Relaxed surfaces of Ti3SiO (Cmcm)

Miller indices refer to the conventional cell with roughly a = 3.2 Å, b = 10.3 Å, c = 8.0 Å. A slab's termination, or an adsorbate's site, needn't be the most stable one. Unless it was free, the lattice is the bulk crystal's, which may come from another functional.

A (010) slab (8 O, 8 Si and 24 Ti atoms), relaxed in r2SCAN:
40
Lattice="6.3004 0 0 0 7.9396 0 0 0 25.0639" pbc="T T F"
O 0 4.057 7.539
O 0 7.852 7.539
Ti 0 5.955 7.947
Ti 3.15 5.955 8.237
Ti 1.472 0.324 8.744
Ti 4.828 0.324 8.744
Ti 1.472 3.646 8.744
Ti 4.828 3.646 8.744
Si 3.15 1.985 9.918
Si 1.504 5.955 9.996
Si 4.796 5.955 9.996
Si 0 1.985 10.063
Ti 3.15 4.372 11.104
Ti 3.15 7.537 11.104
Ti 0 4.317 11.16
Ti 0 7.593 11.16
Ti 1.589 1.985 12.02
Ti 4.711 1.985 12.02
O 1.613 0 12.532
O 4.688 0 12.532
O 1.613 3.97 12.532
O 4.688 3.97 12.532
Ti 1.589 5.955 13.044
Ti 4.711 5.955 13.044
Ti 0 0.347 13.904
Ti 0 3.623 13.904
Ti 3.15 0.402 13.96
Ti 3.15 3.567 13.96
Si 0 5.955 15.001
Si 1.504 1.985 15.068
Si 4.796 1.985 15.068
Si 3.15 5.955 15.146
Ti 1.472 4.294 16.32
Ti 4.828 4.294 16.32
Ti 1.472 7.615 16.32
Ti 4.828 7.615 16.32
Ti 3.15 1.985 16.827
Ti 0 1.985 17.117
O 0 0.088 17.525
O 0 3.882 17.525

A (010) slab with F added as an adsorbate (1 F, 8 O, 8 Si and 24 Ti atoms), relaxed in r2SCAN with the first 22 atoms held:
41
Lattice="6.3004 0 0 0 7.9396 0 0 0 25.0639" pbc="T T F"
O 0 4.057 6.289
O 0 7.852 6.289
Ti 0 5.955 6.697
Ti 3.15 5.955 6.987
Ti 1.472 0.324 7.494
Ti 4.828 0.324 7.494
Ti 1.472 3.646 7.494
Ti 4.828 3.646 7.494
Si 3.15 1.985 8.668
Si 1.504 5.955 8.746
Si 4.796 5.955 8.746
Si 0 1.985 8.813
Ti 0 4.317 9.91
Ti 3.15 4.372 9.854
Ti 3.15 7.537 9.854
Ti 0 7.593 9.91
Ti 1.589 1.985 10.77
Ti 4.711 1.985 10.77
O 1.613 0 11.282
O 4.688 0 11.282
O 1.613 3.97 11.282
O 4.688 3.97 11.282
Ti 1.582 5.955 11.783
Ti 4.718 5.955 11.782
Ti 0 0.359 12.678
Ti 3.15 0.4 12.72
Ti 0 3.635 12.661
Ti 3.15 3.578 12.722
Si 1.515 1.99 13.822
Si 4.786 1.99 13.821
Si 0 5.972 13.764
Si 3.151 5.966 13.876
Ti 1.477 4.31 15.075
Ti 4.824 4.309 15.076
Ti 1.485 7.628 15.075
Ti 4.816 7.63 15.075
Ti 3.152 2.004 15.593
Ti 6.298 2.026 15.834
O 0.001 0.176 16.313
O 0.001 3.908 16.276
F 3.149 0.223 16.497

A (010) slab with F added as an adsorbate (1 F, 8 O, 8 Si and 24 Ti atoms), relaxed in r2SCAN with the first 22 atoms held:
41
Lattice="6.3004 0 0 0 7.9396 0 0 0 25.0639" pbc="T T F"
O 0 4.057 6.289
O 0 7.852 6.289
Ti 0 5.955 6.697
Ti 3.15 5.955 6.987
Ti 1.472 0.324 7.494
Ti 4.828 0.324 7.494
Ti 1.472 3.646 7.494
Ti 4.828 3.646 7.494
Si 3.15 1.985 8.668
Si 1.504 5.955 8.746
Si 4.796 5.955 8.746
Si 0 1.985 8.813
Ti 0 4.317 9.91
Ti 3.15 4.372 9.854
Ti 3.15 7.537 9.854
Ti 0 7.593 9.91
Ti 1.589 1.985 10.77
Ti 4.711 1.985 10.77
O 1.613 0 11.282
O 4.688 0 11.282
O 1.613 3.97 11.282
O 4.688 3.97 11.282
Ti 1.591 5.955 11.802
Ti 4.713 5.955 11.767
Ti 3.156 0.39 12.713
Ti 6.292 0.367 12.675
Ti 3.156 3.58 12.713
Ti 6.292 3.603 12.675
Si 6.275 5.955 13.727
Si 1.539 1.985 13.816
Si 4.75 1.985 13.893
Si 3.179 5.955 13.897
Ti 1.472 4.331 15.02
Ti 1.472 7.578 15.02
Ti 4.845 4.297 15.082
Ti 4.845 7.612 15.082
Ti 3.037 1.985 15.78
Ti 0.098 1.985 15.871
O 0.029 0.056 16.247
O 0.029 3.914 16.247
F 1.788 1.985 17.215
